Relaxed structures: R-3m Ca2AsI(0001) on F-43m BeS(110)

8 cells of Ca2AsI(0001) on 8 of BeS(110), with [5-1-40] along [3-3-2]; the film is strained by +3.3% and −2.2% in the plane and −0.3% along its normal. The learned potential PET-MAD placed the film on the substrate, for up to three pairs of terminations. DFT then relaxed up to 6 Å on each side of the interface, with the rest of the substrate held and the rest of the film rigid, and the same atoms of each slab alone.

The interface (24 As, 88 Be, 48 Ca, 24 I and 88 S atoms), relaxed in r2SCAN+rVV10:
272
Lattice="-10.3196 -4.8647 0 6.8798 -9.7294 0 0 0 56" pbc="T T F"
S -5.162 -11.004 7.545
S -1.722 -11.004 7.545
S 1.717 -11.004 7.545
S -8.602 -6.139 7.545
S -5.162 -6.139 7.545
S -1.722 -6.139 7.545
S 1.717 -6.139 7.545
S -1.722 -1.275 7.545
Be -3.442 -10.069 8.036
Be -0.002 -10.069 8.036
Be 3.438 -10.069 8.036
Be -6.882 -5.204 8.036
Be -3.442 -5.204 8.036
Be -0.002 -5.204 8.036
Be 3.438 -5.204 8.036
Be -0.002 -0.339 8.036
Be -5.158 -12.16 9.295
Be -1.718 -12.16 9.295
Be -8.597 -7.295 9.295
Be -5.158 -7.295 9.295
Be -1.718 -7.295 9.295
Be 1.722 -7.295 9.295
Be -5.158 -2.43 9.295
Be -1.718 -2.43 9.295
S -3.438 -13.374 9.352
S -6.878 -8.509 9.352
S -3.438 -8.509 9.352
S 0.002 -8.509 9.352
S 3.442 -8.509 9.352
S -6.878 -3.645 9.352
S -3.438 -3.645 9.352
S 0.002 -3.645 9.352
S -5.159 -10.953 11.05
S -1.719 -10.953 11.05
S 1.72 -10.953 11.05
Be -3.439 -9.733 11.081
Be 0.001 -9.733 11.081
Be 3.441 -9.733 11.081
S -8.599 -6.088 11.05
S -5.159 -6.088 11.05
S -1.72 -6.088 11.05
S 1.72 -6.088 11.05
Be -6.879 -4.868 11.081
Be -3.439 -4.868 11.081
Be 0.001 -4.868 11.081
Be 3.441 -4.868 11.081
S -1.719 -1.223 11.05
Be 0.001 -0.004 11.081
S -3.44 -13.378 12.774
Be -1.72 -12.162 12.774
S -6.88 -8.513 12.774
S -3.44 -8.513 12.774
S 0 -8.513 12.774
S 3.44 -8.513 12.774
Be -5.16 -7.297 12.774
Be -1.72 -7.297 12.774
Be 1.72 -7.297 12.774
Be 5.16 -7.297 12.774
S -6.88 -3.648 12.774
S -3.44 -3.648 12.774
S 0 -3.648 12.774
Be -5.16 -2.432 12.774
Be -1.72 -2.432 12.774
Be 1.72 -2.432 12.774
S -5.16 -10.946 14.494
S -1.72 -10.946 14.494
S 1.72 -10.946 14.494
Be -3.44 -9.729 14.494
Be 0 -9.729 14.494
Be 3.44 -9.729 14.494
S -8.6 -6.081 14.494
S -5.16 -6.081 14.494
S -1.72 -6.081 14.494
S 1.72 -6.081 14.494
Be -6.88 -4.865 14.494
Be -3.44 -4.865 14.494
Be 0 -4.865 14.494
Be 3.44 -4.865 14.494
S -1.72 -1.216 14.494
Be 0 0 14.494
S -3.44 -13.378 16.214
Be -1.72 -12.162 16.214
S -6.88 -8.513 16.214
S -3.44 -8.513 16.214
S 0 -8.513 16.214
S 3.44 -8.513 16.214
Be -5.16 -7.297 16.214
Be -1.72 -7.297 16.214
Be 1.72 -7.297 16.214
Be 5.16 -7.297 16.214
S -6.88 -3.648 16.214
S -3.44 -3.648 16.214
S 0 -3.648 16.214
Be -5.16 -2.432 16.214
Be -1.72 -2.432 16.214
Be 1.72 -2.432 16.214
S -5.16 -10.946 17.934
S -1.72 -10.946 17.934
S 1.72 -10.946 17.934
Be -3.44 -9.729 17.934
Be 0 -9.729 17.934
Be 3.44 -9.729 17.934
S -8.6 -6.081 17.934
S -5.16 -6.081 17.934
S -1.72 -6.081 17.934
S 1.72 -6.081 17.934
Be -6.88 -4.865 17.934
Be -3.44 -4.865 17.934
Be 0 -4.865 17.934
Be 3.44 -4.865 17.934
S -1.72 -1.216 17.934
Be 0 0 17.934
S -3.44 -13.378 19.654
Be -1.72 -12.162 19.654
S -6.88 -8.513 19.654
S -3.44 -8.513 19.654
S 0 -8.513 19.654
S 3.44 -8.513 19.654
Be -5.16 -7.297 19.654
Be -1.72 -7.297 19.654
Be 1.72 -7.297 19.654
Be 5.16 -7.297 19.654
S -6.88 -3.648 19.654
S -3.44 -3.648 19.654
S 0 -3.648 19.654
Be -5.16 -2.432 19.654
Be -1.72 -2.432 19.654
Be 1.72 -2.432 19.654
S -5.165 -10.947 21.348
Be -3.434 -9.769 21.309
Be 0.013 -9.75 21.325
Be 3.448 -9.732 21.342
S -1.701 -10.967 21.376
S 1.733 -10.966 21.394
S -8.605 -6.086 21.389
S -5.171 -6.083 21.356
S -1.734 -6.076 21.369
S 1.698 -6.069 21.359
Be -10.31 -4.861 21.37
Be -6.888 -4.859 21.381
Be -3.453 -4.86 21.362
Be 3.419 -4.869 21.353
Be -0.015 -4.846 21.38
S -1.716 -1.222 21.381
S -3.452 -8.547 22.997
S 0.003 -8.488 23.005
S 3.433 -8.438 23.021
Be -5.194 -7.367 23.041
S -3.415 -13.337 23.081
Be -5.14 -12.135 23.097
S -6.931 -8.534 23.065
Be -1.742 -7.338 23.067
Be 1.697 -7.246 23.11
S -0.027 -3.661 23.133
S -6.858 -3.645 23.146
S -3.436 -3.648 23.139
Be 1.724 -12.156 23.176
Be -1.691 -12.149 23.156
Be -1.709 -2.405 23.159
Be 1.696 -2.414 23.167
Be 3.44 -9.935 24.344
Be -3.452 -10.033 24.359
Be 0.014 -9.961 24.359
Be -3.449 -5.284 24.371
Be -6.828 -5.124 24.626
Be 3.38 -5.042 24.612
Be 0.027 -0.107 24.63
Be -0.08 -5.101 24.652
S -5.175 -10.963 24.817
S -5.133 -6.281 24.763
S -1.766 -6.289 24.848
S -1.75 -1.129 24.827
S -1.686 -10.88 24.899
S 1.736 -10.853 24.909
S 1.666 -6.18 24.887
S -8.605 -6.103 24.891
I -3.434 -13.188 26.904
I -6.9 -8.806 26.918
I -0.807 -3.696 26.85
I -6.055 -4.001 26.97
Ca -1.035 -12.2 28.793
Ca -5.24 -10.859 28.752
Ca 2.121 -9.063 28.831
Ca -2.176 -7.71 28.786
Ca -3.4 -3.571 28.837
Ca -6.51 -6.518 28.952
Ca 0.982 -4.675 29.03
Ca -0.436 -0.698 28.976
As -2.757 -10.215 30.128
As 1.541 -11.479 30.21
As 4.523 -8.46 30.234
As 0.297 -7.249 30.162
As -3.981 -6.01 30.255
As -8.365 -4.813 30.442
As -1.044 -2.987 30.547
As -6.994 -9.024 30.561
Ca -0.305 -9.706 31.617
Ca -3.354 -12.678 31.692
Ca -4.523 -8.451 31.735
Ca 2.734 -6.666 31.745
Ca -5.861 -4.177 31.73
Ca 3.954 -10.877 31.756
Ca -1.56 -5.467 31.761
Ca 1.432 -2.369 31.896
I -0.868 -12.105 33.995
I -5.168 -10.889 33.995
I 2.142 -9.064 33.995
I -2.158 -7.848 33.995
I -6.457 -6.632 33.995
I 0.852 -4.808 33.995
I -3.448 -3.592 33.995
I -0.438 -0.551 33.995
Ca 1.555 -11.482 36.249
Ca -2.745 -10.266 36.249
Ca -7.045 -9.05 36.249
Ca 4.565 -8.441 36.249
Ca 0.265 -7.225 36.249
Ca -4.035 -6.009 36.249
Ca -8.335 -4.793 36.249
Ca -1.025 -2.969 36.249
As -3.307 -12.713 37.686
As 4.003 -10.889 37.686
As -0.297 -9.673 37.686
As -4.597 -8.457 37.686
As 2.713 -6.633 37.686
As -1.587 -5.416 37.686
As -5.887 -4.2 37.686
As 1.423 -2.376 37.686
Ca -0.859 -12.121 39.123
Ca -5.159 -10.905 39.123
Ca 2.15 -9.08 39.123
Ca -2.149 -7.864 39.123
Ca -6.449 -6.648 39.123
Ca 0.86 -4.824 39.123
Ca -3.439 -3.607 39.123
Ca -0.429 -0.567 39.123
I 1.569 -11.497 41.376
I -2.731 -10.28 41.376
I -7.031 -9.064 41.376
I 4.579 -8.456 41.376
I 0.279 -7.24 41.376
I -4.021 -6.024 41.376
I -8.321 -4.808 41.376
I -1.011 -2.983 41.376
Ca -3.316 -12.777 43.578
Ca 2.704 -6.697 43.578
Ca -1.596 -5.48 43.578
Ca -5.895 -4.264 43.578
Ca 4.016 -10.825 43.666
Ca -0.284 -9.608 43.666
Ca -4.584 -8.392 43.666
Ca 1.436 -2.311 43.666
As -0.842 -12.128 44.922
As -5.142 -10.912 44.922
As 0.878 -4.831 44.922
As -3.422 -3.615 44.922
As 2.145 -9.084 45.178
As -2.155 -7.867 45.178
As -6.454 -6.651 45.178
As -0.434 -0.57 45.178
Ca 1.581 -11.675 46.395
Ca -2.719 -10.459 46.395
Ca -7.019 -9.242 46.395
Ca -0.999 -3.162 46.395
Ca 4.629 -8.326 46.599
Ca 0.33 -7.11 46.599
Ca -3.97 -5.894 46.599
Ca -8.27 -4.678 46.599
I -3.231 -12.635 48.603
I 2.789 -6.554 48.603
I -1.511 -5.338 48.603
I -5.811 -4.121 48.603

The strained slab of R-3m Ca2AsI(0001) alone (24 As, 48 Ca and 24 I atoms), relaxed in r2SCAN+rVV10:
96
Lattice="-10.3196 -4.8647 0 6.8798 -9.7294 0 0 0 35.84" pbc="T T F"
I -3.399 -12.791 7.005
I 2.621 -6.71 7.005
I -1.679 -5.494 7.005
I -5.979 -4.278 7.005
Ca -0.938 -12.218 9.015
Ca -5.238 -11.001 9.015
Ca 0.782 -4.92 9.015
Ca -3.518 -3.704 9.015
Ca 2.111 -8.869 9.226
Ca -2.189 -7.652 9.226
Ca -6.489 -6.436 9.226
Ca -0.469 -0.355 9.226
As 1.545 -11.457 10.422
As -2.754 -10.241 10.422
As -7.054 -9.025 10.422
As -1.034 -2.944 10.422
As 4.535 -8.417 10.68
As 0.235 -7.201 10.68
As -4.065 -5.985 10.68
As -8.365 -4.769 10.68
Ca 3.976 -10.931 11.932
Ca -0.324 -9.715 11.932
Ca -4.623 -8.499 11.932
Ca 1.396 -2.418 11.932
Ca -3.313 -12.631 12.02
Ca 2.707 -6.55 12.02
Ca -1.593 -5.334 12.02
Ca -5.893 -4.118 12.02
I -0.887 -12.086 14.229
I -5.187 -10.87 14.229
I 2.123 -9.045 14.229
I -2.177 -7.829 14.229
I -6.477 -6.613 14.229
I 0.833 -4.789 14.229
I -3.467 -3.572 14.229
I -0.457 -0.532 14.229
Ca 1.535 -11.463 16.483
Ca -2.765 -10.247 16.483
Ca -7.065 -9.03 16.483
Ca 4.545 -8.422 16.483
Ca 0.245 -7.206 16.483
Ca -4.055 -5.99 16.483
Ca -8.354 -4.774 16.483
Ca -1.045 -2.95 16.483
As -3.327 -12.694 17.92
As 3.983 -10.87 17.92
As -0.317 -9.654 17.92
As -4.617 -8.438 17.92
As 2.693 -6.613 17.92
As -1.607 -5.397 17.92
As -5.907 -4.181 17.92
As 1.403 -2.357 17.92
Ca -0.879 -12.102 19.357
Ca -5.179 -10.886 19.357
Ca 2.131 -9.061 19.357
Ca -2.169 -7.845 19.357
Ca -6.469 -6.629 19.357
Ca 0.841 -4.805 19.357
Ca -3.459 -3.588 19.357
Ca -0.449 -0.548 19.357
I 1.549 -11.478 21.61
I -2.751 -10.261 21.61
I -7.05 -9.045 21.61
I 4.559 -8.437 21.61
I 0.259 -7.221 21.61
I -4.04 -6.005 21.61
I -8.34 -4.789 21.61
I -1.031 -2.964 21.61
Ca -3.335 -12.758 23.813
Ca 2.685 -6.678 23.813
Ca -1.615 -5.461 23.813
Ca -5.915 -4.245 23.813
Ca 3.996 -10.806 23.901
Ca -0.304 -9.589 23.901
Ca -4.604 -8.373 23.901
Ca 1.416 -2.292 23.901
As -0.862 -12.109 25.156
As -5.162 -10.893 25.156
As 0.858 -4.812 25.156
As -3.442 -3.596 25.156
As 2.126 -9.064 25.412
As -2.174 -7.848 25.412
As -6.474 -6.632 25.412
As -0.454 -0.551 25.412
Ca 1.561 -11.656 26.63
Ca -2.739 -10.44 26.63
Ca -7.038 -9.223 26.63
Ca -1.019 -3.142 26.63
Ca 4.61 -8.307 26.834
Ca 0.31 -7.091 26.834
Ca -3.99 -5.875 26.834
Ca -8.29 -4.658 26.834
I -3.25 -12.616 28.837
I 2.769 -6.535 28.837
I -1.53 -5.318 28.837
I -5.83 -4.102 28.837
